Relaxed structures from a DFT study of a free-standing (011) film of 7 cation layers cut from antipolar orthorhombic (Pbca) Hf0.5Zr0.5O2; indexed on a 10.0 × 5.2 × 5.1 Å cell, Hf and Zr in alternate planes, bare

They can include metastable forms, forms that only their symmetry keeps from distorting, and reference structures, such as a clean host or a free molecule. Many lattices were held, and may come from another functional. Learned potentials proposed many of the starting structures, and made any amorphous part.

A film (14 Hf, 56 O and 14 Zr atoms), relaxed in r2SCAN+rVV10:
84
Lattice="7.2856 0 0 0 10.0227 0 0 0 26.5" pbc="T T F"
O 1.255 0.656 7.022
O 1.436 5.991 7.068
O 6.138 3.055 7.538
O 5.059 5.419 7.627
O 4.858 0.462 7.713
Zr 3.245 6.311 7.817
O 5.889 7.938 7.775
Zr 2.889 1.27 7.941
Hf 6.796 1.299 7.975
Hf 6.938 6.285 7.96
O 3.207 3.212 8.145
O 3.051 8.138 8.538
Zr 5.052 3.792 9.118
O 1.099 1.975 9.167
Zr 5.019 8.946 9.3
O 7.047 4.788 9.42
O 3.158 5.333 9.523
O 7.011 9.781 9.549
O 0.545 7.157 9.571
O 3.226 0.256 9.708
O 5.709 2.008 9.811
Hf 1.66 3.761 9.87
Hf 1.598 8.849 9.917
O 5.105 7.11 10.35
O 3.21 2.962 10.815
Zr 6.869 1.18 11.315
Zr 6.894 6.166 11.259
O 5.277 4.77 11.352
O 2.462 7.886 11.424
O 5.142 9.778 11.375
O 1.5 0.227 11.476
O 1.609 5.246 11.469
Hf 3.567 6.132 11.509
Hf 3.508 1.159 11.644
O 0.485 2.996 11.557
O 7.058 7.97 12.222
O 5.195 2.039 12.479
O 4.429 7.098 13.129
Zr 1.496 3.867 13.183
O 3.461 4.76 13.179
O 7.051 5.257 13.198
Zr 1.465 8.87 13.214
O 7.123 0.248 13.329
O 2.444 2.053 13.344
Hf 5.426 3.864 13.304
Hf 5.408 8.887 13.318
O 3.453 9.77 13.316
O 1.662 7.024 14.014
O 7.079 2.936 14.281
Zr 3.389 6.187 14.856
O 6.391 7.974 14.927
O 5.303 0.238 15.031
Zr 3.335 1.126 14.984
O 5.408 5.246 15.024
O 4.408 2.914 15.053
O 1.742 4.765 15.146
Hf 0.036 6.177 15.186
O 1.61 9.78 15.179
Hf 7.282 1.15 15.261
O 3.663 8.004 15.675
O 1.74 2.124 16.144
Zr 5.304 3.838 16.588
Zr 5.238 8.762 16.644
O 1.161 7.052 16.673
O 3.64 5.258 16.796
O 6.303 2.112 16.912
O 7.192 4.777 16.93
O 3.701 0.302 16.979
O 7.16 9.805 17.066
Hf 1.871 3.941 17.186
O 5.726 6.952 17.341
Hf 1.823 8.816 17.364
O 3.764 3.096 17.943
O 3.596 8.194 18.356
Hf 3.972 6.272 18.532
Zr 7.233 1.285 18.571
Zr 0.079 6.304 18.565
Hf 3.631 1.278 18.66
O 0.93 2.959 18.712
O 2.044 5.462 18.778
O 1.836 0.407 18.881
O 0.699 8.071 18.945
O 5.411 0.949 19.425
O 5.582 5.642 19.478

A film (14 Hf, 56 O and 14 Zr atoms), relaxed in r2SCAN+rVV10:
84
Lattice="7.2856 0 0 0 10.0227 0 0 0 26.4" pbc="T T F"
O 1.254 0.672 7.016
O 1.406 5.972 7.074
O 6.125 3.068 7.554
O 5.037 5.42 7.647
O 4.855 0.47 7.705
Zr 3.216 6.289 7.821
O 5.89 7.938 7.778
Zr 2.886 1.291 7.93
Hf 6.788 1.312 7.968
Hf 6.917 6.276 7.973
O 3.198 3.235 8.11
O 3.046 8.123 8.532
Zr 5.019 3.79 9.141
O 1.093 1.985 9.164
Zr 5.015 8.947 9.294
O 7.024 4.79 9.445
O 3.132 5.34 9.542
O 7.012 9.784 9.532
O 0.532 7.157 9.58
O 3.225 0.251 9.688
O 5.702 2.004 9.813
Hf 1.638 3.767 9.885
Hf 1.592 8.852 9.891
O 5.091 7.117 10.369
O 3.246 2.965 10.748
Zr 6.868 1.18 11.303
Zr 6.874 6.171 11.271
O 5.251 4.778 11.372
O 2.438 7.885 11.421
O 5.152 9.78 11.367
O 1.501 0.233 11.451
O 1.595 5.25 11.496
Hf 3.554 6.136 11.524
Hf 3.525 1.17 11.616
O 0.495 2.999 11.555
O 7.046 7.969 12.242
O 5.196 2.042 12.484
Zr 1.468 3.881 13.21
O 3.431 4.775 13.21
O 7.012 5.293 13.22
O 4.386 7.117 13.158
Zr 1.467 8.866 13.166
O 7.125 0.251 13.315
O 2.483 2.091 13.296
Hf 5.406 3.875 13.322
O 3.47 9.783 13.288
Hf 5.405 8.899 13.354
O 1.623 7.075 14.106
O 7.073 2.958 14.25
Zr 3.395 1.154 14.936
Zr 3.356 6.201 14.872
O 5.366 5.19 15.039
O 6.348 7.964 14.959
O 5.312 0.225 15.063
O 4.457 2.897 15.085
O 1.647 9.822 15.091
Hf 7.268 1.179 15.22
O 1.649 4.805 15.162
Hf 7.237 6.165 15.251
O 3.589 8.029 15.741
O 1.765 2.166 16.027
Zr 5.262 3.837 16.674
O 3.452 5.2 16.786
O 0.996 7.15 16.817
Zr 5.345 8.663 16.831
O 7.225 9.838 16.877
O 3.657 0.34 16.963
O 6.4 2.156 16.974
Hf 1.985 8.875 16.989
O 7.168 4.734 17.051
O 5.57 6.66 17.072
Hf 1.782 3.863 17.2
O 3.731 3.109 17.93
O 3.56 8.106 18.265
Zr 7.129 0.998 18.545
Hf 3.732 6.19 18.516
Zr 7.056 6.439 18.543
Hf 3.34 1.296 18.655
O 1.312 2.469 18.729
O 6.538 8.329 18.723
O 1.729 9.99 18.751
O 1.816 5.533 18.863
O 5.212 0.998 19.299
O 5.397 5.546 19.384

A film (14 Hf, 56 O and 14 Zr atoms), relaxed in r2SCAN+rVV10:
84
Lattice="7.2856 0 0 0 10.0227 0 0 0 26.7" pbc="T T F"
O 1.479 6.983 6.982
O 4.021 3.134 7.945
O 5.201 5.506 7.887
Zr 3.072 6.142 7.87
O 5.041 0.502 7.984
O 1.526 4.882 8.139
Hf 7.173 6.362 8.096
O 6.156 8.09 8.061
O 1.552 10.012 8.128
Hf 7 0.969 8.376
Zr 3.179 1.433 8.464
O 1.178 2.374 8.654
O 3.267 7.835 8.925
Zr 5.037 4.006 9.477
Zr 5.055 8.753 9.549
O 6.933 4.855 9.736
O 6.073 2.169 9.823
O 3.328 5.219 9.832
O 0.621 7.148 9.845
Hf 1.58 3.941 9.928
Hf 1.689 8.868 9.933
O 3.436 0.091 9.992
O 7.022 9.81 9.956
O 3.237 2.622 10.39
O 5.177 7.109 10.741
Zr 6.905 6.174 11.51
O 1.533 0.257 11.605
Zr 6.872 1.211 11.606
O 0.637 2.949 11.672
O 5.251 4.767 11.659
O 1.622 5.24 11.683
O 2.486 7.924 11.651
O 5.19 9.817 11.668
Hf 3.52 1.102 11.839
Hf 3.54 6.182 11.757
O 7.054 7.957 12.518
O 5.157 2.152 12.557
Zr 1.472 3.873 13.392
O 3.421 4.773 13.417
O 7.049 5.249 13.441
O 4.399 7.107 13.429
Zr 1.487 8.858 13.359
O 7.155 0.26 13.546
O 2.516 2.103 13.492
O 3.461 9.785 13.534
Hf 5.395 3.9 13.569
Hf 5.417 8.875 13.554
O 1.648 7.043 14.256
O 7.075 2.894 14.422
Zr 3.354 6.201 15.111
O 5.301 0.245 15.237
Zr 3.326 1.135 15.187
O 6.357 7.975 15.199
O 4.419 2.912 15.287
O 5.399 5.249 15.28
O 1.719 4.768 15.382
Hf 0.024 6.185 15.427
O 1.62 9.792 15.379
Hf 0.006 1.14 15.483
O 3.608 8.009 15.978
O 1.736 2.145 16.328
Zr 5.29 3.841 16.846
O 1.152 7.045 16.907
Zr 5.236 8.771 16.876
O 3.626 5.258 17.043
O 6.313 2.12 17.129
O 3.705 0.321 17.188
O 7.176 4.782 17.173
O 7.171 9.81 17.275
Hf 1.859 3.95 17.421
O 5.709 6.965 17.587
Hf 1.844 8.816 17.56
O 3.751 3.088 18.179
O 3.59 8.222 18.617
Zr 7.237 1.273 18.791
Zr 0.072 6.322 18.804
Hf 3.961 6.294 18.773
Hf 3.634 1.265 18.886
O 0.929 2.95 18.936
O 2.031 5.47 19.015
O 1.839 0.404 19.089
O 0.695 8.087 19.159
O 5.419 0.93 19.642
O 5.566 5.656 19.718

A film (14 Hf, 56 O and 14 Zr atoms), relaxed in r2SCAN+rVV10:
84
Lattice="7.2856 0 0 0 10.0227 0 0 0 26.8" pbc="T T F"
O 1.097 1.83 7.013
O 1.593 5.979 7.507
O 5.039 0.386 7.94
O 5.516 7.52 8.043
Zr 2.727 1.277 8.088
O 5.221 4.982 8.056
Zr 3.521 6.266 8.124
O 1.341 9.659 8.152
Hf 7.025 1.009 8.251
Hf 7.02 6.167 8.301
O 3.257 3.13 8.612
O 3.141 7.951 9.036
O 1.145 1.877 9.552
Zr 4.931 8.936 9.587
O 7.119 4.698 9.73
O 5.9 2.103 9.82
Zr 4.945 3.823 9.793
O 3.297 0.283 9.948
O 3.242 5.328 9.871
O 0.457 7.181 9.861
O 6.897 9.731 9.935
Hf 1.567 8.91 10.067
Hf 1.701 3.732 10.166
O 5.142 7.119 10.761
O 3.302 2.99 11.154
Zr 6.879 1.188 11.561
Zr 6.917 6.204 11.584
O 1.497 0.225 11.729
O 5.302 4.777 11.684
O 2.432 7.907 11.72
O 5.11 9.803 11.669
O 0.549 2.97 11.844
O 1.621 5.237 11.758
Hf 3.537 6.226 11.84
Hf 3.48 1.121 11.921
O 7.041 7.964 12.572
O 5.234 2.08 12.657
Zr 1.512 3.88 13.483
O 3.466 4.786 13.487
O 7.053 5.251 13.508
O 4.405 7.134 13.484
Zr 1.471 8.867 13.472
O 7.132 0.265 13.597
O 2.464 2.065 13.635
Hf 5.427 3.857 13.63
Hf 5.413 8.91 13.617
O 3.455 9.788 13.609
O 1.656 7.03 14.316
O 7.08 2.93 14.568
Zr 3.379 6.197 15.178
O 6.367 7.977 15.243
O 5.304 0.244 15.317
Zr 3.325 1.127 15.282
O 4.425 2.906 15.34
O 5.407 5.247 15.338
Hf 0.002 1.146 15.548
O 1.74 4.768 15.452
Hf 0.03 6.183 15.491
O 1.612 9.783 15.459
O 3.623 8.01 16.033
O 1.742 2.128 16.432
Zr 5.307 3.835 16.896
Zr 5.246 8.764 16.945
O 1.157 7.046 16.973
O 3.642 5.252 17.107
O 6.31 2.109 17.204
O 7.189 4.777 17.236
O 3.71 0.306 17.273
O 7.172 9.803 17.351
Hf 1.871 3.942 17.493
O 5.723 6.955 17.646
Hf 1.845 8.811 17.644
O 3.766 3.085 18.24
O 3.599 8.205 18.683
Hf 3.975 6.282 18.839
Zr 7.243 1.274 18.862
Zr 0.082 6.312 18.87
Hf 3.641 1.267 18.961
O 0.932 2.954 19.011
O 2.044 5.463 19.08
O 1.845 0.403 19.169
O 0.705 8.077 19.235
O 5.425 0.933 19.717
O 5.582 5.653 19.787
